Relaxed structures from a DFT study of these cases:
- C on Si's site with added H near the interface of HfO2/SiO2 on Si0.75Ge0.25(001) strained to Si
- C on Si's site near the interface of HfO2/SiO2 on Si0.75Ge0.25(001) strained to Si

They can include metastable forms and reference structures, such as a clean host or a free molecule. Learned potentials proposed many of the starting structures, and made any amorphous part.

A periodic cell (CGe22H5Hf33O130Si99, net moment 1 μB), relaxed in r2SCAN:
290
Lattice="10.8885 0 0 0 10.8885 0 1.0626 -0.3853 38.1647" pbc="T T T"
O 2.861 2.743 0.09
O 8.331 8.11 0.139
Si 4.066 3.841 0.236
Si 9.493 9.25 0.214
Si 1.609 1.73 0.334
Si 2.015 7.037 0.299
Si 4.089 9.367 0.289
Si 7.22 6.96 0.412
Si 7.521 1.777 0.49
Si 9.159 3.548 0.492
Ge 2.842 0.034 1.546
Si 0.262 8.114 1.509
Si 8.531 0.029 1.646
Si 5.698 2.742 1.615
Si 3.083 5.485 1.648
Ge 5.604 8.159 1.642
Ge 8.317 5.364 1.741
Ge 0.082 2.732 1.774
Si 4.316 1.343 2.945
Ge 1.573 4.187 3.008
Si 9.827 6.761 2.968
Si 1.541 9.495 2.978
Ge 7.038 9.588 2.981
Si 6.938 4.056 3.142
Si 4.352 6.782 3.12
Si 9.786 1.268 3.185
Si 5.629 0.007 4.39
Ge 2.959 2.712 4.358
Si 8.372 2.687 4.446
Si 0.216 5.482 4.449
Ge 8.42 8.128 4.354
Si 2.93 8.175 4.384
Si 5.665 5.433 4.513
Si 0.282 10.818 4.475
Si 1.628 1.338 5.801
Si 6.987 1.346 5.761
Si 4.268 4.084 5.8
Si 9.767 4.065 5.809
Si 1.582 6.829 5.769
Si 7.063 6.777 5.817
Si 4.309 9.506 5.796
Si 9.759 9.493 5.772
Ge 8.37 -0.025 7.127
Si 2.995 0.024 7.184
Si 0.281 2.71 7.171
Ge 5.622 2.697 7.157
Si 8.419 5.435 7.192
Ge 2.915 5.459 7.185
Si 5.67 8.105 7.171
Ge 11.082 8.125 7.177
Si 9.784 1.341 8.484
Ge 1.592 9.541 8.542
Si 7.03 9.463 8.515
Si 4.309 1.366 8.617
Si 1.602 4.078 8.611
Ge 6.986 4.098 8.573
Si 4.329 6.751 8.604
Si 9.743 6.767 8.604
Si 5.702 -0.061 9.865
Si 11.055 -0.016 9.896
Ge 8.417 2.679 9.898
Si 8.376 8.153 9.937
Si 3.029 2.799 10.015
Si 11.102 5.42 9.971
Ge 2.976 8.158 9.971
Si 5.614 5.383 10.057
Si 1.544 1.399 11.12
Si 7.231 1.079 11.17
Si 9.671 4.104 11.297
Si 1.58 6.781 11.334
Si 6.972 6.83 11.282
Si 9.736 9.504 11.328
Si 4.373 9.574 11.294
Si 4.369 4.055 11.653
H 6.057 2.398 12.363
Ge 3.011 0.201 12.496
Ge 11.041 2.658 12.54
Ge 8.22 5.415 12.698
Ge 5.676 8.201 12.746
Si 11.124 8.164 12.67
Si 8.399 -0.1 12.803
Si 2.946 5.564 12.795
C 5.379 3.019 13.003
Si 1.642 9.673 13.84
Ge 1.457 4.117 13.921
Si 4.33 1.64 13.954
Si 9.659 6.869 14.024
Si 9.73 1.346 14.06
Si 6.669 4.04 14.08
Si 4.201 7.016 14.228
Ge 7.002 9.55 14.346
Si 2.617 2.583 15.219
Si 8.488 2.939 15.237
Si 10.728 5.204 15.202
Si 0.534 0.23 15.283
Si 3.269 8.942 15.338
Si 5.073 10.656 15.294
Si 5.757 5.78 15.453
Si 8.199 7.831 15.612
O 1.632 1.37 15.706
O 9.534 4.146 15.672
O 7.062 6.685 15.848
H 0.579 5.751 16.354
O 8.042 2.184 16.621
O 3.05 3.342 16.588
H 5.34 0.176 16.705
O 11.165 10.302 16.689
O 2.5 8.783 16.814
O 5.065 5.459 16.897
O 8.857 8.066 17.105
Si 1.251 9.417 17.662
Si 7.798 2.724 18.129
Si 2.558 3.403 18.126
O 6.415 3.568 18.054
O 1.024 3.981 18.213
O 9.992 5.919 18.186
Si 5.267 4.681 18.289
Si 9.765 7.515 18.342
O 11.204 8.258 18.305
O 9.185 3.467 18.582
O 2.649 1.922 18.743
O 3.779 4.249 18.813
Si 10.457 4.483 18.796
O 1.888 10.294 18.863
O 7.421 1.517 19.115
O 5.916 5.597 19.459
Si 2.028 0.789 19.695
O 9.002 7.784 19.779
O 11.424 1.328 20.07
O 6.643 10.09 20.141
Si 7.505 0.569 20.408
O 10.686 4.689 20.371
O 9.101 0.28 20.6
O 2.9 0.592 21.037
Si 6.367 5.199 20.966
Si 10.36 1.053 21.229
O 7.811 4.538 21.231
Si 9.182 8.008 21.379
Hf 5.983 8.813 21.469
O 5.267 4.164 21.597
O 6.369 6.671 21.673
O 7.047 1.234 21.801
O 3.236 5.766 21.823
O 10.354 8.964 21.751
Hf 9.692 4.472 21.995
O 4.133 8.239 22.045
O 9.998 2.427 22.085
O 9.3 6.59 22.222
O 7.841 8.586 22.209
O 2.834 3.152 22.33
O 1.534 7.704 22.313
Si 3.872 4.374 22.353
O 11.017 0.29 22.502
Si 2.998 7.193 22.532
O 5.377 10.286 22.735
Hf 3.13 1.042 22.948
O 11.277 4.825 23.304
Hf 0.678 9.242 23.289
O 2.569 9.964 23.449
Hf 7.568 6.648 23.492
Hf 6.561 0.86 23.692
O 4.884 1.965 23.746
O 1.572 1.819 23.895
O 3.825 4.61 24.01
O 6.457 5.017 23.977
Hf 10.417 1.544 24.129
O 8.845 4.873 24.109
O 8.39 1.985 24.172
O 3.333 7.215 24.207
O 5.868 7.623 24.204
Hf 1.83 3.834 24.331
Hf 4.424 9.201 24.286
O 11.45 7.832 24.822
Hf 10.418 6.037 24.895
O 8.72 7.457 24.947
O 10.625 10.602 24.897
O 6.209 10.153 25.048
Hf 5.027 5.929 25.143
O 3.703 0.338 25.22
Hf 7.487 3.612 25.173
O 10.984 3.082 25.42
O 1.368 5.484 25.627
O 6.563 1.675 25.707
Hf 4.528 2.2 25.885
O 2.702 3.014 26.056
O 5.574 4.015 26.087
Hf 2.145 7.319 26.17
O 3.705 8.774 26.19
O 6.692 6.269 26.483
O 3.748 6.025 26.668
O 8.592 9.768 26.683
O 9.777 5.994 26.769
Hf 6.807 -0.248 26.914
Hf 8.288 7.584 26.943
O 1.445 0.775 27.01
O 1.27 9.118 27.031
Hf 10.511 10.417 26.951
O 7.984 3.754 27.064
Hf 3.01 10.472 27.068
O 9.914 1.451 27.188
Hf 0.929 2.714 27.315
O 4.681 0.885 27.514
O 6.484 8.812 27.715
Hf 6.499 4.912 28.051
O 1.932 6.899 28.231
O 9.961 7.941 28.183
O 7.258 1.128 28.347
O 10.379 3.91 28.361
Hf 8.867 2.491 28.535
O 2.232 3.786 28.478
O 4.896 3.66 28.609
Hf 3.367 5.468 28.651
O 8.012 6.167 28.709
Hf 9.944 5.851 28.912
O 5.214 6.382 29.006
O 2.761 9.715 29.029
O 10.61 10.33 29.035
Hf 0.822 8.506 29.139
Hf 5.591 1.873 29.363
O 0.917 1.863 29.508
Hf 5.759 8.32 29.548
O 7.29 3.464 29.562
O 5.404 10.476 29.818
O 3.723 1.499 30.055
O 11.058 6.93 30.275
O 9.268 1.873 30.43
Hf 2.352 2.962 30.358
O 2.901 5.104 30.539
O 7.375 8.19 30.527
Hf 10.893 0.484 30.744
Hf 3.602 10.353 30.68
O 9.53 4.656 30.899
O 4.398 8.46 31.048
O 0.909 9.353 31.048
O 5.845 2.495 31.397
Hf 7.922 3.233 31.553
O 1.941 0.845 31.761
O 1.05 3.679 31.81
Si 10.57 4.492 32.116
Si 7.703 8.394 32.095
O 3.498 3.37 32.23
O 7.069 4.919 32.231
Hf 11.157 7.859 32.303
O 9.875 0.084 32.434
O 2.386 7.201 32.419
O 9.164 7.836 32.364
O 7.454 9.944 32.461
Hf 2.507 5.173 32.616
Si 4.827 2.589 32.674
O 7.8 1.696 32.788
O 11.227 5.803 32.782
O 6.494 7.581 32.915
O 3.205 9.825 32.859
O 4.256 1.104 33.041
Si 8.4 0.234 33.075
Si 2.743 0.463 33.148
O 4.719 5.931 33.097
Hf 4.047 7.939 33.12
O 9.753 3.57 33.215
Si 6.368 5.927 33.247
O 5.437 3.303 34.009
O 11.193 8.704 34.098
O 1.921 0.766 34.468
O 2.435 5.17 34.578
O 8.257 0.043 34.698
O 7.18 5.824 34.661
Si 9.976 3.415 34.877
O 3.41 7.584 34.977
O 11.505 2.868 35.214
O 8.787 2.482 35.416
O 9.633 4.893 35.419
O 9.256 7.449 35.403
O 3.486 2.526 35.488
Si 5.114 2.777 35.536
Si 10.756 8.115 35.528
Si 1.954 1.946 35.59
Si 8.484 6.04 35.618
Si 2.436 6.419 35.602
Si 7.804 1.214 35.713
O 6.192 1.543 35.667
O 11.817 6.948 35.884
O 5.452 3.766 36.792
O 10.82 9.185 36.781
O 1.861 1.253 37.052
O 2.848 5.84 37.068
O 7.874 5.959 37.121
O 8.132 0.741 37.213
H 5.808 9.553 37.248
H 10.722 3.604 37.342
O 4.039 7.882 37.976

A periodic cell (CGe22H5Hf33O130Si99, net moment 1 μB), relaxed in r2SCAN:
290
Lattice="10.8885 0 0 0 10.8885 0 1.0626 -0.3853 38.1647" pbc="T T T"
O 2.805 2.737 0.086
O 8.271 8.114 0.136
Si 4.013 3.83 0.236
Si 9.441 9.244 0.213
Si 1.554 1.723 0.328
Si 1.957 7.026 0.3
Si 4.023 9.364 0.289
Si 7.167 6.956 0.406
Si 7.459 1.775 0.494
Si 9.095 3.545 0.495
Ge 2.776 0.027 1.548
Si 0.199 8.101 1.51
Si 8.467 0.022 1.641
Si 5.63 2.734 1.625
Si 3.027 5.473 1.644
Ge 5.542 8.149 1.631
Ge 8.254 5.361 1.743
Ge 10.91 2.723 1.765
Si 4.237 1.336 2.954
Ge 1.51 4.178 3
Si 9.758 6.758 2.975
Si 1.472 9.489 2.977
Ge 6.97 9.583 2.973
Si 6.867 4.059 3.143
Si 4.291 6.773 3.113
Si 9.716 1.265 3.177
Si 5.555 -0.006 4.384
Ge 2.868 2.698 4.37
Si 8.295 2.68 4.435
Si 0.153 5.469 4.442
Ge 8.345 8.129 4.356
Si 2.862 8.16 4.371
Si 5.598 5.438 4.522
Si 0.2 10.808 4.47
Si 1.512 1.331 5.816
Si 6.915 1.332 5.751
Si 4.202 4.068 5.787
Si 9.684 4.061 5.79
Si 1.516 6.818 5.76
Si 6.988 6.797 5.834
Si 4.231 9.49 5.783
Si 9.684 9.489 5.78
Ge 8.284 -0.035 7.136
Ge 5.559 2.685 7.145
Si 2.899 -0.007 7.151
Si 11.015 2.687 7.191
Ge 2.847 5.437 7.166
Si 8.368 5.45 7.175
Si 5.593 8.128 7.2
Ge 11.015 8.114 7.169
Ge 6.955 4.098 8.528
Ge 1.508 9.531 8.544
Si 4.225 1.32 8.556
Si 9.616 1.338 8.56
Si 1.482 4.068 8.554
Si 4.258 6.728 8.59
Si 9.68 6.775 8.613
Si 6.952 9.491 8.568
Si 5.611 -0.016 9.911
Si 10.941 -0.042 9.894
Si 2.886 2.731 9.879
Ge 8.219 2.671 10.005
Si 5.581 5.351 10
Si 11.041 5.407 9.963
Ge 2.894 8.117 9.95
Si 8.301 8.147 9.959
Si 1.456 1.359 11.086
Si 9.629 4.081 11.294
Si 1.546 6.731 11.343
Si 6.927 6.78 11.3
Si 4.306 9.512 11.263
Si 6.709 1.406 11.437
Si 4.353 3.835 11.399
Si 9.607 9.546 11.368
Ge 2.867 0.073 12.431
C 5.377 2.467 12.412
Ge 11.033 2.666 12.536
Si 3.049 5.441 12.688
Ge 8.3 5.464 12.722
Si 11.042 8.14 12.685
Ge 5.672 8.2 12.742
Si 8.242 0.081 12.786
H 6.025 3.107 13.066
Si 4.312 1.45 13.726
Si 1.602 9.565 13.837
Ge 1.534 4.103 13.866
Si 9.76 1.352 14.076
Si 9.69 6.838 14.129
Si 4.241 6.915 14.176
Ge 7.036 9.584 14.324
Si 7.15 4.291 14.459
Si 2.717 2.545 15.114
Si 5.028 10.564 15.199
Si 0.59 0.189 15.26
Si 10.962 5.248 15.27
Si 3.273 8.831 15.288
Si 8.827 2.994 15.436
O 1.744 1.309 15.577
Si 5.838 5.899 15.552
Si 8.236 7.929 15.663
O 9.998 4.059 15.929
O 6.941 7.009 16.028
H 0.898 5.909 16.306
O 3.116 3.274 16.519
H 5.192 0.211 16.584
O 8.287 2.166 16.739
O 11.259 10.332 16.715
O 2.54 8.736 16.788
O 5.081 5.493 16.932
O 8.963 8.137 17.125
Si 1.334 9.41 17.666
O 6.535 3.609 17.97
Si 2.631 3.356 18.066
O 10.095 5.938 18.142
Si 7.897 2.755 18.197
O 1.117 3.981 18.208
Si 5.339 4.659 18.281
Si 9.851 7.529 18.349
O 11.286 8.273 18.34
O 2.695 1.876 18.684
O 9.257 3.514 18.699
O 3.866 4.164 18.773
Si 10.559 4.515 18.798
O 2.002 10.258 18.87
O 7.425 1.589 19.188
O 5.965 5.555 19.473
Si 2.102 0.769 19.682
O 9.069 7.757 19.782
O 0.604 1.298 20.051
O 6.689 10.106 20.149
Si 7.552 0.581 20.431
O 10.789 4.768 20.371
O 9.154 0.296 20.572
O 2.972 0.612 21.03
Si 6.41 5.191 20.986
Si 10.418 1.056 21.208
O 7.86 4.547 21.255
Si 9.231 8.007 21.38
Hf 6.021 8.822 21.471
O 5.309 4.157 21.618
O 6.402 6.673 21.671
O 10.391 8.978 21.748
O 7.118 1.218 21.84
O 3.281 5.77 21.823
Hf 9.762 4.489 21.972
O 4.171 8.245 22.04
O 10.057 2.439 22.055
O 9.355 6.598 22.236
O 7.883 8.581 22.198
O 2.869 3.157 22.336
O 1.572 7.709 22.309
Si 3.909 4.377 22.361
O 11.062 0.298 22.491
Si 3.036 7.198 22.527
O 5.416 10.289 22.743
Hf 3.171 1.05 22.949
O 11.317 4.828 23.306
Hf 0.716 9.248 23.285
O 2.607 9.971 23.443
Hf 7.605 6.645 23.485
Hf 6.598 0.856 23.717
O 4.922 1.968 23.754
O 1.609 1.822 23.896
O 3.856 4.615 24.016
O 6.491 5.022 23.98
Hf 10.452 1.551 24.112
O 8.882 4.875 24.104
O 8.429 1.992 24.177
O 3.366 7.221 24.204
O 5.902 7.626 24.198
Hf 1.866 3.836 24.338
Hf 4.457 9.203 24.288
O 11.481 7.837 24.817
Hf 10.446 6.042 24.894
O 8.745 7.459 24.947
O 10.651 10.611 24.889
Hf 5.06 5.937 25.145
O 6.235 10.15 25.062
O 3.733 0.343 25.223
Hf 7.525 3.618 25.171
O 11.014 3.081 25.417
O 1.394 5.488 25.63
O 6.599 1.677 25.718
Hf 4.559 2.206 25.892
O 2.733 3.016 26.062
O 5.606 4.02 26.086
Hf 2.172 7.323 26.17
O 3.73 8.778 26.191
O 6.712 6.277 26.486
O 3.774 6.029 26.666
O 8.617 9.77 26.685
O 9.8 5.996 26.767
Hf 6.832 -0.247 26.928
Hf 8.31 7.586 26.944
Hf 10.535 10.425 26.944
O 1.467 0.777 27.006
O 1.291 9.121 27.029
O 8.01 3.759 27.067
Hf 3.032 10.476 27.067
O 9.934 1.456 27.192
Hf 0.945 2.715 27.314
O 4.705 0.886 27.517
O 6.507 8.813 27.722
Hf 6.517 4.912 28.048
O 1.955 6.903 28.23
O 9.981 7.939 28.185
O 7.278 1.128 28.359
O 10.399 3.912 28.362
Hf 8.885 2.494 28.539
O 2.247 3.785 28.477
O 4.911 3.658 28.598
Hf 3.384 5.466 28.648
O 8.03 6.168 28.706
Hf 9.96 5.851 28.912
O 5.229 6.379 29.007
O 2.775 9.719 29.03
O 10.626 10.331 29.028
Hf 0.838 8.508 29.139
Hf 5.603 1.877 29.364
O 0.923 1.862 29.503
Hf 5.765 8.319 29.548
O 7.3 3.463 29.562
O 5.416 10.477 29.82
O 3.732 1.503 30.052
O 11.074 6.929 30.275
O 9.28 1.877 30.434
Hf 2.355 2.961 30.356
O 2.909 5.104 30.535
O 7.378 8.183 30.527
Hf 10.898 0.483 30.742
Hf 3.615 10.358 30.68
O 9.531 4.661 30.893
O 4.403 8.462 31.049
O 0.908 9.354 31.048
O 5.845 2.501 31.398
Hf 7.925 3.235 31.554
O 1.943 0.848 31.753
O 1.047 3.682 31.805
Si 10.567 4.495 32.112
Si 7.701 8.388 32.096
O 3.491 3.369 32.228
O 7.062 4.918 32.225
Hf 11.153 7.86 32.302
O 9.873 0.08 32.43
O 2.381 7.205 32.417
O 9.162 7.827 32.363
O 7.453 9.938 32.459
Hf 2.504 5.175 32.61
Si 4.822 2.592 32.671
O 7.797 1.691 32.781
O 11.223 5.804 32.782
O 6.489 7.578 32.914
O 3.202 9.826 32.858
O 4.253 1.105 33.037
Si 8.399 0.231 33.072
Si 2.738 0.465 33.143
O 4.709 5.931 33.088
Hf 4.04 7.94 33.121
O 9.742 3.573 33.206
Si 6.358 5.925 33.24
O 5.42 3.31 34.01
O 11.175 8.707 34.097
O 1.904 0.765 34.455
O 2.425 5.166 34.572
O 8.247 0.043 34.695
O 7.161 5.817 34.656
Si 9.955 3.413 34.87
O 3.4 7.578 34.977
O 11.482 2.867 35.208
O 8.763 2.484 35.407
O 9.614 4.891 35.413
O 9.235 7.444 35.399
O 3.462 2.519 35.483
Si 5.089 2.773 35.532
Si 10.734 8.112 35.524
Si 1.929 1.942 35.581
Si 8.464 6.035 35.613
Si 2.419 6.415 35.596
Si 7.781 1.215 35.703
O 6.168 1.539 35.652
O 11.799 6.947 35.874
O 5.419 3.752 36.797
O 10.787 9.175 36.783
O 1.822 1.243 37.039
O 2.813 5.828 37.066
O 7.843 5.949 37.112
O 8.091 0.746 37.208
H 5.736 9.554 37.246
H 10.652 3.595 37.339
O 3.968 7.883 37.981

A periodic cell (CGe22H5Hf33O130Si99, net moment 1 μB), relaxed in r2SCAN:
290
Lattice="10.8885 0 0 0 10.8885 0 1.0626 -0.3853 38.1647" pbc="T T T"
O 2.854 2.748 0.094
O 8.319 8.125 0.144
Si 4.059 3.847 0.241
Si 9.483 9.261 0.218
Si 1.599 1.739 0.339
Si 2.003 7.049 0.307
Si 4.073 9.382 0.301
Si 7.21 6.972 0.416
Si 7.504 1.794 0.505
Si 9.143 3.563 0.504
Si 0.248 8.126 1.523
Ge 2.827 0.046 1.563
Si 5.681 2.76 1.643
Si 3.078 5.493 1.649
Ge 5.592 8.17 1.646
Si 8.518 0.041 1.651
Ge 0.071 2.745 1.776
Ge 8.304 5.38 1.753
Si 4.291 1.356 2.97
Ge 1.565 4.199 3.009
Si 9.808 6.778 2.986
Si 1.524 9.511 2.995
Ge 7.023 9.603 2.987
Si 4.341 6.79 3.124
Si 9.771 1.285 3.19
Si 6.927 4.084 3.166
Si 5.613 0.015 4.402
Ge 2.926 2.723 4.383
Si 0.21 5.492 4.45
Ge 8.399 8.149 4.372
Si 2.917 8.179 4.387
Si 8.361 2.703 4.457
Si 5.655 5.468 4.542
Si 0.258 10.837 4.492
Si 1.581 1.359 5.841
Si 6.976 1.356 5.768
Si 4.26 4.093 5.801
Si 9.763 4.084 5.814
Si 1.566 6.841 5.776
Si 4.29 9.505 5.801
Si 9.737 9.514 5.792
Si 7.041 6.83 5.864
Si 2.967 0.013 7.17
Ge 8.348 -0.007 7.156
Si 0.22 2.724 7.235
Ge 5.613 2.706 7.159
Ge 2.907 5.465 7.178
Si 8.428 5.466 7.182
Ge 11.065 8.14 7.183
Si 5.654 8.17 7.247
Ge 7.022 4.104 8.537
Si 4.302 1.33 8.582
Si 9.697 1.359 8.57
Si 1.599 4.097 8.616
Si 4.306 6.747 8.613
Si 9.725 6.798 8.618
Ge 1.563 9.557 8.553
Si 7.008 9.559 8.618
Si 11.016 -0.008 9.918
Si 3.016 2.728 9.944
Si 5.7 0.076 10.007
Ge 8.294 2.672 10.014
Si 5.656 5.373 9.998
Si 11.099 5.445 9.963
Ge 2.959 8.165 9.965
Si 8.348 8.18 9.968
Si 1.538 1.387 11.125
Si 9.676 4.118 11.264
Si 6.953 6.82 11.295
Si 1.493 6.873 11.327
Si 4.358 9.568 11.283
Si 4.657 3.71 11.413
Si 9.63 9.6 11.367
Si 6.861 1.472 11.594
H 3.816 4.736 12.32
Ge 2.986 0.157 12.494
Ge 11.042 2.679 12.516
C 5.707 2.652 12.691
Ge 8.252 5.41 12.668
Si 11.041 8.236 12.672
Si 8.296 0.015 12.846
Ge 5.648 8.199 12.753
Si 2.672 5.841 13.01
Si 4.462 1.561 13.823
Si 6.749 3.884 13.914
Ge 1.439 4.096 13.949
Si 1.653 9.624 13.856
Si 9.676 6.846 14.011
Si 9.786 1.352 14.075
Si 4.193 7.048 14.292
Ge 7.001 9.515 14.372
Si 2.751 2.585 15.127
Si 8.534 2.926 15.233
Si 10.728 5.192 15.225
Si 0.613 0.24 15.262
Si 5.087 10.642 15.3
Si 5.748 5.646 15.351
Si 3.291 8.957 15.389
O 1.805 1.324 15.574
Si 8.177 7.739 15.582
O 9.502 4.178 15.712
O 7.084 6.527 15.703
H 0.583 5.78 16.355
O 3.121 3.296 16.541
O 8.044 2.175 16.602
H 5.342 0.259 16.681
O 11.222 10.394 16.711
O 5.128 5.33 16.829
O 2.502 8.802 16.85
O 8.786 7.954 17.101
Si 1.242 9.436 17.677
Si 7.842 2.682 18.127
Si 2.595 3.358 18.072
O 6.458 3.518 18.116
O 1.064 3.95 18.167
O 10.032 5.887 18.208
O 11.155 8.275 18.248
Si 5.301 4.63 18.267
Si 9.749 7.476 18.33
O 9.236 3.419 18.568
O 2.66 1.872 18.686
O 3.807 4.202 18.776
Si 10.504 4.439 18.785
O 1.864 10.259 18.922
O 7.484 1.452 19.089
O 5.915 5.587 19.428
Si 2.041 0.783 19.695
O 9.008 7.76 19.775
O 0.562 1.354 20.077
O 6.677 10.058 20.138
Si 7.543 0.534 20.403
O 10.736 4.627 20.363
O 9.14 0.252 20.609
Si 6.383 5.188 20.934
O 2.931 0.607 21.027
Si 10.387 1.047 21.23
O 7.832 4.531 21.194
Si 9.198 7.992 21.373
Hf 6.001 8.793 21.467
O 5.285 4.158 21.58
O 6.386 6.656 21.651
O 10.366 8.95 21.749
O 7.075 1.211 21.788
O 3.253 5.758 21.817
Hf 9.712 4.459 21.977
O 4.147 8.23 22.037
O 10.006 2.412 22.092
O 9.32 6.571 22.21
O 7.859 8.565 22.209
O 2.85 3.146 22.326
Si 3.892 4.366 22.344
O 1.549 7.694 22.307
O 11.054 0.282 22.496
Si 3.013 7.184 22.525
O 5.397 10.273 22.728
Hf 3.143 1.038 22.943
O 11.29 4.815 23.294
Hf 0.694 9.233 23.282
O 2.588 9.956 23.439
Hf 7.582 6.631 23.479
Hf 6.577 0.849 23.681
O 4.9 1.955 23.735
O 1.588 1.816 23.894
O 3.843 4.602 24.003
O 6.47 5.005 23.972
Hf 10.433 1.538 24.126
O 8.858 4.858 24.097
O 8.403 1.971 24.172
O 3.347 7.206 24.201
O 5.882 7.611 24.187
Hf 1.846 3.83 24.324
Hf 4.439 9.193 24.278
O 11.461 7.823 24.816
Hf 10.429 6.026 24.886
O 8.73 7.442 24.936
O 10.639 10.595 24.892
O 6.221 10.146 25.042
Hf 5.041 5.922 25.139
O 3.715 0.334 25.215
Hf 7.5 3.601 25.169
O 10.997 3.077 25.415
O 1.38 5.478 25.619
O 6.574 1.669 25.699
Hf 4.539 2.193 25.877
O 2.715 3.011 26.052
O 5.587 4.009 26.085
Hf 2.156 7.313 26.165
O 3.716 8.769 26.182
O 6.7 6.268 26.479
O 3.76 6.02 26.663
O 8.605 9.761 26.674
O 9.788 5.988 26.762
Hf 6.821 -0.251 26.907
Hf 8.3 7.577 26.934
Hf 10.523 10.413 26.947
O 1.457 0.771 27.006
O 1.282 9.114 27.025
O 7.995 3.75 27.061
Hf 3.021 10.468 27.061
O 9.924 1.446 27.184
Hf 0.94 2.711 27.311
O 4.689 0.885 27.51
O 6.494 8.813 27.713
Hf 6.509 4.909 28.047
O 1.942 6.896 28.226
O 9.974 7.937 28.175
O 7.266 1.126 28.343
O 10.389 3.907 28.357
Hf 8.877 2.487 28.533
O 2.242 3.783 28.475
O 4.906 3.661 28.61
Hf 3.378 5.465 28.649
O 8.024 6.165 28.703
Hf 9.955 5.848 28.907
O 5.224 6.383 29.003
O 2.772 9.712 29.024
O 10.62 10.327 29.03
Hf 0.833 8.504 29.136
Hf 5.598 1.872 29.361
O 0.924 1.861 29.506
Hf 5.767 8.322 29.546
O 7.3 3.461 29.559
O 5.41 10.478 29.818
O 3.729 1.5 30.053
O 11.066 6.93 30.272
O 9.275 1.869 30.427
Hf 2.357 2.962 30.357
O 2.904 5.106 30.536
O 7.382 8.197 30.527
Hf 10.899 0.482 30.742
Hf 3.607 10.354 30.678
O 9.538 4.654 30.896
O 4.405 8.462 31.047
O 0.918 9.352 31.045
O 5.852 2.495 31.397
Hf 7.929 3.233 31.552
O 1.947 0.847 31.759
O 1.056 3.679 31.811
Si 10.576 4.493 32.115
Si 7.71 8.395 32.096
O 3.505 3.373 32.227
O 7.074 4.917 32.233
Hf 11.163 7.861 32.303
O 9.882 0.084 32.435
O 2.392 7.204 32.419
O 9.171 7.834 32.362
O 7.463 9.943 32.471
Hf 2.514 5.175 32.617
Si 4.833 2.592 32.674
O 7.808 1.696 32.788
O 11.233 5.805 32.78
O 6.5 7.58 32.913
O 3.211 9.828 32.859
O 4.261 1.109 33.043
Si 8.41 0.236 33.081
Si 2.748 0.467 33.148
O 4.723 5.933 33.096
Hf 4.052 7.942 33.12
O 9.758 3.575 33.216
Si 6.373 5.927 33.247
O 5.438 3.31 34.01
O 11.193 8.708 34.097
O 1.924 0.772 34.467
O 2.439 5.177 34.579
O 8.267 0.052 34.706
O 7.182 5.827 34.662
Si 9.977 3.421 34.879
O 3.415 7.589 34.977
O 11.505 2.873 35.219
O 8.786 2.492 35.419
O 9.635 4.9 35.42
O 9.255 7.455 35.405
O 3.486 2.53 35.49
Si 5.114 2.781 35.537
Si 10.755 8.122 35.529
Si 1.954 1.95 35.592
Si 8.485 6.045 35.62
Si 2.438 6.427 35.603
Si 7.804 1.224 35.717
O 6.191 1.546 35.662
O 11.818 6.956 35.883
O 5.453 3.765 36.797
O 10.817 9.19 36.784
O 1.859 1.256 37.053
O 2.845 5.852 37.074
O 7.874 5.965 37.123
O 8.118 0.763 37.224
H 10.698 3.616 37.349
H 5.789 9.573 37.261
O 4.02 7.901 37.987
